Relaxed structures from a DFT study of these cases:
- a Ga vacancy with added H near the interface of amorphous HfO2 on amorphous InGa3Zn2O8
- a Ga vacancy near the interface of amorphous HfO2 on amorphous InGa3Zn2O8

They can include metastable forms and reference structures, such as a clean host or a free molecule. Learned potentials proposed many of the starting structures, and made any amorphous part.

A periodic cell (Ga29HHf40In10O160Zn20, charge +1, net moment 1 μB), relaxed in r2SCAN:
260
Lattice="11 0 0 0 11 0 0 0 25.96" pbc="T T T"
O 6.376 8.397 0.023
Ga 0.918 4.848 0.242
O 0.73 1.354 0.379
Ga 1.937 9.376 0.609
O 4.445 0.014 0.702
O 4.636 5.765 0.732
O 3.575 8.485 0.947
Zn 4.937 1.912 0.977
O 10.4 5.879 1
O 0.521 8.203 0.954
In 9.818 2.474 1.095
O 7.858 9.962 1.305
Zn 7.458 0.852 1.747
O 1.961 5.634 1.663
O 7.321 5.88 1.709
Zn 7.195 8.018 1.785
In 9.938 9.812 1.849
Zn 5.861 4.582 1.993
O 1.257 10.441 1.999
Ga 1.57 1.363 2.077
O 3.316 2.1 2.144
Ga 4.688 9.86 2.159
O 6.369 2.675 2.251
O 0.759 3.163 2.282
Ga 0.688 6.883 2.34
O 9.104 7.801 2.407
O 9.521 0.882 2.457
Zn 2.727 3.93 2.519
In 3.669 6.82 2.466
Ga 9.02 5.716 2.568
O 9.133 3.802 2.682
O 5.42 8.158 2.89
O 6.012 0.118 2.997
O 4.366 4.86 3.244
O 1.935 7.96 3.22
O 10.749 5.911 3.61
O 3.594 10.384 3.56
Zn 4.439 1.272 3.667
Zn 7.685 2.994 3.727
Ga 0.183 4.124 3.781
Ga 1.79 9.827 3.754
O 1.336 0.942 4.018
O 10.398 9.715 4.038
O 8.281 6.09 4.357
In 10.237 0.854 4.504
In 9.13 8.024 4.54
O 1.976 4.188 4.598
Ga 6.915 10.802 4.573
O 3.796 6.804 4.756
Ga 5.663 7.908 4.753
O 7.238 9.031 4.804
O 8.163 1.194 4.871
O 4.091 2.607 5.022
Ga 3.708 4.866 5.008
O 10.466 3.015 5.061
O 7.039 3.603 5.468
In 2.155 2.043 5.596
O 1.795 9.38 5.573
Ga 7.513 5.352 5.827
Ga 2.914 7.992 5.843
O 5.897 0.63 5.871
O 6.162 6.59 5.942
O 4.666 8.855 6.178
Zn 5.312 3.08 6.425
O 10.918 0.484 6.527
O 9.855 7.984 6.466
Zn 0.071 9.461 6.463
Ga 7.633 1.659 6.67
Ga 10.557 3.536 6.821
Ga 4.681 10.622 6.821
O 3.066 0.538 6.946
O 4.014 4.607 6.878
O 1.35 3.046 7.241
O 10.939 5.258 7.258
O 2.233 7.12 7.278
Zn 1.876 5.169 7.392
O 8.285 0.031 7.499
O 8.3 5.466 7.525
Zn 5.838 7.613 7.519
O 9.205 2.57 7.609
Ga 9.768 6.638 7.697
O 6.549 2.57 7.889
Ga 9.922 0.76 8.065
Ga 2.121 10.66 8.283
O 0.506 9.794 8.432
O 5.547 10.708 8.441
O 7.271 8.219 8.649
Ga 7.28 10.043 8.742
Zn 2.214 2.559 8.846
Ga 4.445 4.821 8.844
O 3.331 9.337 8.798
O 4.73 6.868 8.913
Ga 2.991 7.415 8.948
Zn 5.479 1.561 9.147
In 7.892 4.024 9.099
O 4.091 2.958 9.253
O 2.622 5.343 9.264
O 10.229 7.352 9.336
O 6.095 4.911 9.603
O 2.262 0.762 9.727
O 10.209 0.911 9.818
Ga 0.422 8.664 9.848
In 6.549 6.988 10.324
O 7.684 10.992 10.254
O 1.885 7.656 10.372
Ga 4.083 10.018 10.376
O 1.512 3.121 10.603
O 8.349 2.931 10.773
O 8.297 5.642 10.764
O 4.89 0.756 10.87
Zn 0.773 1.276 10.941
O 5.622 9.088 10.915
Ga 1.942 4.882 10.969
Ga 8.879 1.231 11.204
In 3.546 2.376 11.358
In 9.858 6.809 11.353
O 8.319 8.398 11.493
Ga 6.44 10.736 11.621
O 0.117 8.792 11.721
O 3.582 4.43 11.755
O 2.967 9.696 11.817
O 0.646 5.774 11.942
Zn 7.865 4.145 12.237
O 6.042 6.676 12.309
Ga 1.992 8.197 12.285
O 10.489 0.923 12.402
O 8.317 9.329 12.426
O 7.537 0.953 12.613
O 2.46 1.287 12.746
Ga 4.868 5.327 12.725
O 3.4 7.023 12.793
Zn 5.254 8.351 12.954
Zn 10.269 10.072 12.972
O 6.114 3.922 13.057
O 5.489 10.393 13.211
Zn 3.545 10.735 13.334
O 0.881 3.425 13.471
O 9.816 7.027 13.524
O 9.179 4.387 13.702
Hf 0.111 5.137 13.841
H 10.402 7.714 13.884
Hf 0.942 1.601 14.07
O 1.639 8.247 14.219
Hf 6.629 0.68 14.458
O 4.349 5.169 14.579
Zn 8.41 6.461 14.838
Hf 3.293 6.907 14.835
O 0.078 10.584 14.807
O 5.045 7.961 14.915
O 4.873 1.86 14.966
O 10.178 2.062 15.142
Hf 5.738 3.742 15.115
O 2.874 10.48 15.089
O 8.141 10.578 15.086
O 7.442 2.427 15.25
O 1.596 5.625 15.178
O 7.247 5.092 15.649
O 2.101 1.944 15.728
O 10.047 5.537 15.702
Hf 9.002 3.681 15.759
O 5.542 10.473 15.766
Hf 1.411 9.386 16.037
Hf 9.559 0.419 16.069
O 7.961 7.816 16.091
Hf 4 0.635 16.395
Hf 6.18 8.716 16.512
O 10.948 7.857 16.643
O 2.715 7.776 16.653
O 10.954 3.735 17.03
Hf 0.61 5.968 16.959
O 5.429 3.902 17.144
Hf 1.771 2.921 17.407
O 10.482 10.185 17.409
O 5.44 7.004 17.486
O 2.515 10.416 17.579
O 5.717 1.042 17.714
O 8.404 4.071 17.678
Hf 9.188 8.323 17.712
O 9.329 1.557 17.781
Hf 6.803 5.461 17.807
O 7.689 9.714 17.835
O 2.173 4.86 17.942
O 3.427 1.937 18.071
O 5.14 9.412 18.244
Hf 3.719 7.933 18.476
O 0.876 1.635 18.632
O 8.243 6.734 18.628
Hf 5.285 2.733 18.844
O 10.732 5.636 18.829
Hf 9.978 3.467 18.864
O 1.688 7.501 19.052
Hf 10.114 0.274 19.173
Hf 6.444 10.843 19.225
Hf 2.681 0.393 19.429
O 6.17 4.632 19.533
O 10.143 8.345 19.533
O 3.853 6.306 19.653
O 6.938 1.986 19.813
Hf 1.766 5.576 19.902
O 4.605 0.858 20.098
O 3.219 9.382 20.086
O 0.816 10.627 20.117
O 8.42 10.708 20.124
O 0.759 3.804 20.221
O 8.89 4.428 20.262
O 9.868 1.949 20.403
Hf 9.466 6.421 20.405
O 4.193 3.385 20.474
Hf 0.977 8.667 20.578
O 6.181 9.744 21.017
O 2.322 1.565 21.177
Hf 4.755 5.258 21.215
Hf 7.563 3.236 21.265
O 0.408 6.684 21.269
O 8.075 7.646 21.28
Hf 0.522 2.273 21.519
O 2.659 5.524 21.733
Hf 8.151 9.59 21.813
Hf 4.401 9.027 21.878
Hf 4.212 1.967 22.021
O 6.65 4.878 22.039
O 5.307 7.158 21.998
O 10.325 9.391 21.961
O 2.334 8.356 22.167
O 9.156 5.693 22.443
O 6.225 2.129 22.529
O 4.206 10.938 22.557
O 8.724 2.819 22.908
O 4.262 3.965 22.938
Hf 7.285 6.659 22.927
O 0.505 3.483 23.102
Hf 1.689 6.688 23.097
O 0.472 0.923 23.257
O 7.267 8.673 23.507
O 8.735 10.749 23.485
Hf 10.724 10.123 23.744
Hf 9.698 4.387 23.852
O 0.45 8.189 24.022
O 4.364 8.922 24.02
O 3.235 1.718 24.07
Hf 7.182 2.204 24.393
O 3.181 6.352 24.415
O 0.37 5.775 24.536
O 5.875 5.976 24.471
Hf 4.009 10.861 24.592
O 6.168 0.313 24.689
Hf 1.329 2.198 24.651
O 8.591 6.588 24.72
Hf 4.206 4.487 24.808
O 2.04 10.287 25.005
O 8.093 3.947 25.051
Hf 7.584 9.941 25.141
O 5.525 3.031 25.435
Hf 10.283 7.356 25.426
Hf 4.727 7.469 25.356
O 10.727 3.511 25.521
O 2.391 3.84 25.52
O 9.68 9.404 25.482
Zn 7.306 5.529 25.798
O 8.285 1.341 25.92

A periodic cell (Ga29HHf40In10O160Zn20, charge +3, net moment 1 μB), relaxed in HSE06:
260
Lattice="11 0 0 0 11 0 0 0 25.96" pbc="T T T"
O 8.107 1.23 0.024
Ga 0.829 4.912 0.212
O 0.597 1.34 0.377
Ga 1.781 9.329 0.492
O 0.734 7.853 0.648
O 4.21 0.059 0.709
Zn 4.65 1.973 0.823
O 4.438 5.821 0.753
O 10.163 5.812 0.917
O 3.429 8.55 0.954
In 9.671 2.468 1.078
O 7.705 9.816 1.361
O 7.175 6.016 1.65
O 1.716 5.563 1.738
Zn 7.261 0.711 1.761
Zn 6.874 8.021 1.785
In 9.799 9.914 1.774
O 0.96 10.321 1.861
Ga 1.368 1.338 2.109
O 3.084 2.15 2.127
Zn 5.627 4.756 2.089
Ga 4.332 9.951 2.245
O 5.898 2.753 2.292
Ga 0.293 6.864 2.292
O 9.54 7.88 2.308
O 9.265 0.866 2.44
O 0.462 3.032 2.391
O 8.689 3.687 2.472
Ga 8.856 5.531 2.475
In 3.313 6.882 2.459
Zn 2.53 3.956 2.608
O 5.089 8.179 2.877
O 5.761 0.137 3.031
O 1.532 7.873 3.25
Zn 4.574 1.805 3.433
O 4.127 5.023 3.353
O 10.492 5.686 3.556
O 3.159 10.267 3.615
Zn 7.441 2.904 3.674
Ga 1.332 9.689 3.67
Ga 0.158 4.035 3.929
O 1.041 0.83 3.965
O 8.034 6.241 4.077
O 10.307 9.792 4.095
In 9.008 8.064 4.332
O 7.096 8.988 4.438
In 9.981 0.903 4.455
Ga 6.735 10.765 4.547
O 1.883 4.196 4.59
Ga 5.451 7.968 4.688
O 7.893 1.228 4.826
O 3.436 6.989 4.877
O 6.545 3.859 5.047
O 10.198 2.972 5.109
Ga 3.372 5.148 5.097
O 4.169 1.74 5.253
In 2.412 0.741 5.534
Ga 7.288 5.42 5.497
O 1.557 9.605 5.666
O 6.037 6.706 5.869
Ga 2.719 8.211 6.025
O 4.513 8.901 6.143
Zn 5.213 3.04 6.187
O 9.624 7.995 6.265
O 6.421 10.915 6.359
Zn 10.755 9.529 6.47
O 9.58 0.131 6.691
O 4.008 4.55 6.718
Ga 10.768 2.913 6.832
Ga 7.861 1.065 6.857
O 1.073 1.573 6.983
O 8.4 5.245 7.02
Ga 4.91 10.402 7.19
O 3.278 0.129 7.431
O 6.569 2.335 7.47
Zn 5.625 7.648 7.475
Ga 8.995 6.91 7.572
O 2.053 7.483 7.564
O 9.269 2.338 7.829
O 0.703 4.054 7.892
Zn 0.909 5.914 8.096
Zn 2.127 2.651 8.231
O 7.463 7.612 8.361
In 7.777 3.799 8.46
Ga 9.952 0.567 8.595
Ga 4.189 4.891 8.558
O 5.665 9.619 8.643
O 0.293 10.05 8.619
O 10.423 7.026 8.681
Ga 2.133 10.632 8.801
O 8.081 0.092 8.925
O 4.516 6.893 8.855
O 3.864 3.022 8.995
Zn 5.668 1.976 9.133
O 6.027 4.83 9.069
Ga 7.512 9.326 9.126
Ga 2.798 7.556 9.296
O 2.51 5.533 9.445
O 3.196 9.377 9.659
O 1.838 1.135 9.807
O 9.303 4.863 9.798
Ga 10.782 8.535 9.75
H 0.149 3.678 9.972
In 6.244 6.616 10.141
O 7.3 2.574 10.195
O 9.075 8.922 10.284
O 4.993 0.716 10.363
O 10.05 1.125 10.411
O 1.282 7.735 10.442
Ga 4.888 9.858 10.473
O 6.579 8.656 10.678
Ga 8.226 1.062 10.864
In 3.456 1.955 10.925
O 0.493 3.693 10.876
O 9.101 5.501 10.889
Ga 1.929 4.877 11.076
O 7.799 5.472 11.303
Zn 0.779 0.404 11.396
O 3.38 3.905 11.645
O 5.065 6.525 11.828
Ga 8.065 9.012 11.844
Zn 7.217 3.581 11.937
O 0.227 9.593 11.895
O 7.699 10.787 12.156
Ga 1.073 7.947 12.331
O 4.72 9.538 12.252
O 1.63 6.047 12.422
O 2.618 0.897 12.463
O 8.313 2.095 12.549
In 10.324 2.756 12.506
Ga 4.543 4.984 12.574
Zn 5.679 8.035 13.028
O 5.781 3.767 13.102
O 7.656 7.975 13.22
O 0.144 1.064 13.275
O 10.586 7.325 13.365
Zn 3.382 10.187 13.382
O 1.115 3.55 13.518
O 9.508 4.327 13.575
O 2.393 8.408 13.574
Zn 10.545 10.148 13.594
Hf 0.241 5.412 13.838
Hf 7.509 0.789 14.134
Hf 1.995 1.812 14.212
O 4.113 5.371 14.335
Zn 8.961 7.404 14.537
O 8.989 10.606 14.739
Hf 3.189 7.105 14.827
O 4.997 7.968 14.862
O 3.287 0.288 14.971
O 5.9 1.914 14.997
Hf 5.197 3.803 15.191
O 6.274 10.472 15.221
O 8.743 2.07 15.257
O 1.561 5.874 15.272
O 0.528 10.25 15.263
O 3.22 2.962 15.464
O 6.976 4.889 15.55
O 9.943 5.772 15.524
Hf 8.78 4.091 15.638
O 0.866 1.75 15.888
Hf 10.131 0.746 16.073
O 8.007 7.808 16.179
Hf 4.825 0.56 16.265
Hf 6.206 8.722 16.341
O 2.634 7.865 16.607
Hf 1.065 9.235 16.801
O 10.924 3.873 16.919
O 10.704 7.768 16.933
Hf 0.445 5.875 16.988
Hf 1.941 2.929 17.215
O 5.275 3.992 17.198
O 4.754 9.778 17.339
O 8.412 4.251 17.607
O 5.45 7.193 17.557
O 10.281 10.233 17.573
O 6.077 1.189 17.757
Hf 6.726 5.53 17.801
O 9.588 1.676 17.851
O 3.56 1.789 17.871
O 2.073 4.851 17.934
Hf 8.953 8.395 17.93
O 7.345 9.623 18.021
O 2.281 10.179 17.965
Hf 3.673 8.159 18.444
O 1.103 1.779 18.675
Hf 10.044 3.552 18.836
O 8.119 6.756 18.761
Hf 5.301 2.803 18.888
O 10.701 5.697 18.882
O 1.657 7.705 19.072
Hf 10.212 0.415 19.303
Hf 6.59 0.068 19.409
Hf 2.753 0.523 19.405
O 6.086 4.731 19.485
O 3.776 6.415 19.585
O 10.037 8.353 19.651
O 7 2.116 19.917
Hf 1.742 5.703 19.87
O 3.679 9.468 20.012
O 4.71 0.982 20.057
O 8.83 4.421 20.162
O 0.894 10.684 20.173
O 8.498 10.795 20.16
O 0.74 3.939 20.269
O 9.954 2.06 20.459
O 4.164 3.439 20.455
Hf 9.401 6.384 20.461
Hf 0.794 8.734 20.669
O 6.265 9.852 21.07
O 2.373 1.616 21.197
Hf 4.674 5.341 21.156
O 0.343 6.723 21.297
Hf 7.611 3.349 21.393
O 8.117 7.673 21.398
Hf 0.602 2.409 21.551
O 2.621 5.615 21.696
Hf 4.442 9.083 21.881
Hf 8.176 9.624 21.893
O 6.538 4.923 22.022
O 5.3 7.207 21.974
O 10.309 9.557 21.981
Hf 4.206 2.047 22.07
O 2.312 8.422 22.059
O 9.011 5.532 22.381
O 6.206 2.188 22.57
O 4.208 10.996 22.56
O 4.166 4.008 22.908
Hf 7.197 6.67 22.941
O 8.669 2.817 23.026
Hf 1.632 6.764 23.073
O 0.459 3.551 23.157
O 0.429 1.006 23.254
O 7.239 8.704 23.53
O 8.7 10.77 23.568
Hf 10.73 10.213 23.817
Hf 9.616 4.423 23.948
O 0.298 8.214 23.907
O 4.232 8.937 24.026
O 3.169 1.746 24.098
Hf 7.091 2.198 24.445
O 3.101 6.387 24.382
O 0.297 5.809 24.504
O 5.767 6.001 24.493
O 8.539 6.471 24.637
Hf 3.897 10.865 24.576
O 6.04 0.3 24.724
Hf 1.25 2.245 24.69
Hf 4.11 4.539 24.78
O 1.857 10.295 24.91
O 8.039 3.883 25.179
Hf 7.486 9.959 25.166
O 5.425 3.075 25.39
Hf 10.2 7.382 25.387
Hf 4.588 7.497 25.397
O 2.311 3.889 25.512
O 10.672 3.511 25.553
O 9.657 9.432 25.551
Zn 7.206 5.504 25.778
O 6.252 8.417 25.912

A periodic cell (Ga29HHf40In10O160Zn20, charge +3, net moment 1 μB), relaxed in HSE06:
260
Lattice="11 0 0 0 11 0 0 0 25.96" pbc="T T T"
O 8.114 1.232 0.021
Ga 0.831 4.91 0.212
O 0.603 1.339 0.379
Ga 1.783 9.327 0.492
O 4.205 0.053 0.703
O 0.735 7.852 0.652
Zn 4.649 1.966 0.82
O 4.449 5.818 0.757
O 10.171 5.809 0.919
O 3.431 8.545 0.957
In 9.68 2.461 1.083
O 7.705 9.82 1.363
O 1.724 5.556 1.738
O 7.182 6.013 1.67
Zn 7.261 0.72 1.758
Zn 6.882 8.02 1.787
In 9.796 9.903 1.785
O 0.958 10.315 1.86
Ga 1.371 1.329 2.112
O 3.087 2.141 2.127
Zn 5.638 4.74 2.098
Ga 4.33 9.943 2.24
O 5.914 2.731 2.285
Ga 0.3 6.858 2.292
O 9.531 7.864 2.316
O 9.27 0.86 2.445
O 0.472 3.028 2.397
O 8.697 3.682 2.474
Ga 8.865 5.526 2.49
In 3.322 6.866 2.461
Zn 2.531 3.945 2.611
O 5.092 8.167 2.88
O 5.757 0.12 3.022
O 1.541 7.866 3.251
Zn 4.582 1.795 3.43
O 4.132 4.999 3.354
O 10.508 5.68 3.559
O 3.158 10.269 3.608
Zn 7.458 2.888 3.679
Ga 1.335 9.681 3.666
Ga 0.166 4.027 3.938
O 1.034 0.819 3.964
O 8.064 6.211 4.119
O 10.31 9.771 4.096
In 9.018 8.044 4.349
O 7.105 8.973 4.447
In 9.976 0.895 4.468
Ga 6.736 10.752 4.533
O 1.891 4.178 4.607
Ga 5.46 7.95 4.685
O 7.885 1.214 4.824
O 3.435 6.957 4.877
O 6.537 3.854 5.027
O 10.191 2.979 5.115
Ga 3.39 5.119 5.105
O 4.159 1.751 5.247
In 2.411 0.739 5.524
Ga 7.294 5.389 5.529
O 1.563 9.589 5.659
O 6.045 6.69 5.871
Ga 2.702 8.179 6.012
O 4.496 8.876 6.127
Zn 5.231 3.023 6.184
O 9.647 7.965 6.29
O 6.38 10.921 6.333
Zn 10.758 9.527 6.448
O 9.62 0.152 6.633
O 4.038 4.542 6.736
Ga 10.759 2.906 6.838
Ga 7.846 1.017 6.883
O 1.083 1.587 6.969
O 8.375 5.205 7.09
Ga 4.885 10.379 7.168
O 3.264 0.12 7.425
O 6.585 2.344 7.467
Zn 5.611 7.649 7.46
Ga 8.985 6.883 7.583
O 2.026 7.458 7.559
O 9.285 2.324 7.857
O 0.669 4.04 7.936
Zn 0.904 5.897 8.106
Zn 2.125 2.644 8.222
O 7.454 7.609 8.344
Ga 9.952 0.543 8.571
In 7.811 3.745 8.554
Ga 4.212 4.872 8.584
O 5.646 9.587 8.613
O 0.291 10.025 8.59
O 8.075 0.065 8.756
O 4.519 6.863 8.837
O 10.371 6.932 8.751
Ga 2.129 10.612 8.799
O 3.857 3.01 8.991
Zn 5.628 1.887 9.068
Ga 7.503 9.332 9.081
O 6.051 4.792 9.188
Ga 2.786 7.527 9.29
O 2.518 5.531 9.463
O 3.19 9.341 9.639
Ga 10.759 8.512 9.72
O 1.817 1.117 9.801
H 0.197 3.719 9.89
In 6.25 6.64 10.116
O 7.21 2.394 10.182
O 9.086 9.049 10.239
O 4.917 0.668 10.307
O 10.022 1.081 10.39
O 1.259 7.742 10.438
Ga 4.875 9.825 10.464
O 8.668 4.376 10.62
O 6.585 8.684 10.656
O 0.483 3.744 10.818
Ga 8.236 1.018 10.912
In 3.442 1.954 10.911
O 9.224 5.59 10.958
Ga 1.939 4.88 11.104
O 8.341 6.487 11.107
Zn 0.765 0.403 11.388
O 3.413 3.912 11.639
O 5.128 6.543 11.826
Ga 8.087 8.994 11.817
Zn 7.197 3.492 11.852
O 0.217 9.602 11.919
O 4.695 9.524 12.245
O 7.687 10.758 12.175
Ga 1.064 7.962 12.333
In 10.304 2.81 12.428
O 1.655 6.072 12.435
O 2.623 0.908 12.46
O 8.323 2.065 12.564
Ga 4.585 5 12.552
Zn 5.69 8.065 13.042
O 5.87 3.836 13.081
O 0.131 1.115 13.225
O 7.659 8.017 13.241
O 1.125 3.575 13.446
O 10.583 7.316 13.358
Zn 3.376 10.201 13.385
O 9.516 4.334 13.588
O 2.379 8.424 13.588
Zn 10.538 10.205 13.594
Hf 0.247 5.42 13.842
Hf 7.509 0.796 14.146
Hf 1.983 1.845 14.187
O 4.128 5.377 14.307
Zn 8.972 7.425 14.544
Hf 3.186 7.105 14.814
O 8.993 10.622 14.759
O 4.991 7.973 14.867
O 3.277 0.313 14.967
O 5.884 1.927 14.973
Hf 5.209 3.821 15.182
O 6.266 10.481 15.221
O 8.725 2.083 15.277
O 1.573 5.86 15.277
O 0.532 10.294 15.258
O 3.212 2.989 15.444
O 9.953 5.787 15.529
Hf 8.785 4.106 15.636
O 6.979 4.909 15.557
O 0.851 1.792 15.86
Hf 10.127 0.772 16.085
O 8.005 7.815 16.182
Hf 4.815 0.571 16.261
Hf 6.204 8.732 16.344
O 2.627 7.867 16.598
Hf 1.068 9.254 16.78
O 10.927 3.889 16.923
O 10.707 7.787 16.924
Hf 0.452 5.893 16.993
Hf 1.943 2.944 17.2
O 5.273 3.999 17.183
O 4.748 9.789 17.336
O 8.415 4.263 17.608
O 5.448 7.205 17.558
O 10.286 10.247 17.571
O 6.08 1.198 17.748
Hf 6.732 5.543 17.796
O 9.585 1.689 17.862
O 3.562 1.796 17.854
O 2.078 4.858 17.936
Hf 8.956 8.407 17.928
O 7.345 9.633 18.018
O 2.277 10.179 17.962
Hf 3.667 8.164 18.439
O 1.108 1.782 18.657
Hf 10.046 3.563 18.838
O 8.122 6.767 18.759
Hf 5.303 2.811 18.879
O 10.703 5.707 18.883
O 1.656 7.704 19.069
Hf 10.211 0.419 19.308
Hf 6.589 0.076 19.404
Hf 2.751 0.532 19.395
O 6.082 4.74 19.473
O 3.776 6.422 19.586
O 10.039 8.363 19.65
O 6.999 2.123 19.913
Hf 1.744 5.706 19.872
O 4.709 0.987 20.045
O 3.675 9.47 20.009
O 8.83 4.429 20.164
O 0.896 10.693 20.172
O 8.496 10.801 20.16
O 0.741 3.942 20.267
O 9.958 2.065 20.462
O 4.169 3.442 20.452
Hf 9.403 6.391 20.463
Hf 0.8 8.74 20.667
O 6.266 9.856 21.065
O 2.375 1.622 21.19
Hf 4.677 5.345 21.153
O 0.345 6.729 21.297
Hf 7.614 3.349 21.393
O 8.118 7.676 21.398
Hf 0.605 2.413 21.554
O 2.623 5.617 21.698
Hf 4.444 9.085 21.877
Hf 8.175 9.627 21.893
O 6.542 4.926 22.015
O 5.302 7.208 21.974
O 10.312 9.56 21.98
Hf 4.208 2.05 22.066
O 2.314 8.425 22.06
O 9.015 5.538 22.384
O 6.209 2.188 22.569
O 4.211 10.998 22.555
O 4.17 4.01 22.906
Hf 7.199 6.672 22.943
O 8.671 2.82 23.027
Hf 1.634 6.766 23.074
O 0.461 3.553 23.159
O 0.432 1.006 23.253
O 7.24 8.706 23.53
O 8.702 10.769 23.569
Hf 10.731 10.213 23.817
O 0.299 8.214 23.908
Hf 9.616 4.426 23.951
O 4.238 8.937 24.025
O 3.169 1.746 24.093
Hf 7.093 2.199 24.446
O 3.103 6.388 24.384
O 0.299 5.809 24.505
O 5.771 6 24.494
O 8.539 6.473 24.642
Hf 3.898 10.865 24.572
O 6.042 0.301 24.726
Hf 1.252 2.245 24.69
Hf 4.114 4.539 24.78
O 1.859 10.292 24.909
O 8.033 3.889 25.176
Hf 7.489 9.959 25.167
O 5.424 3.071 25.39
Hf 10.203 7.381 25.39
Hf 4.592 7.497 25.398
O 2.314 3.888 25.511
O 10.672 3.509 25.555
O 9.658 9.43 25.553
Zn 7.209 5.511 25.79
O 6.259 8.412 25.914
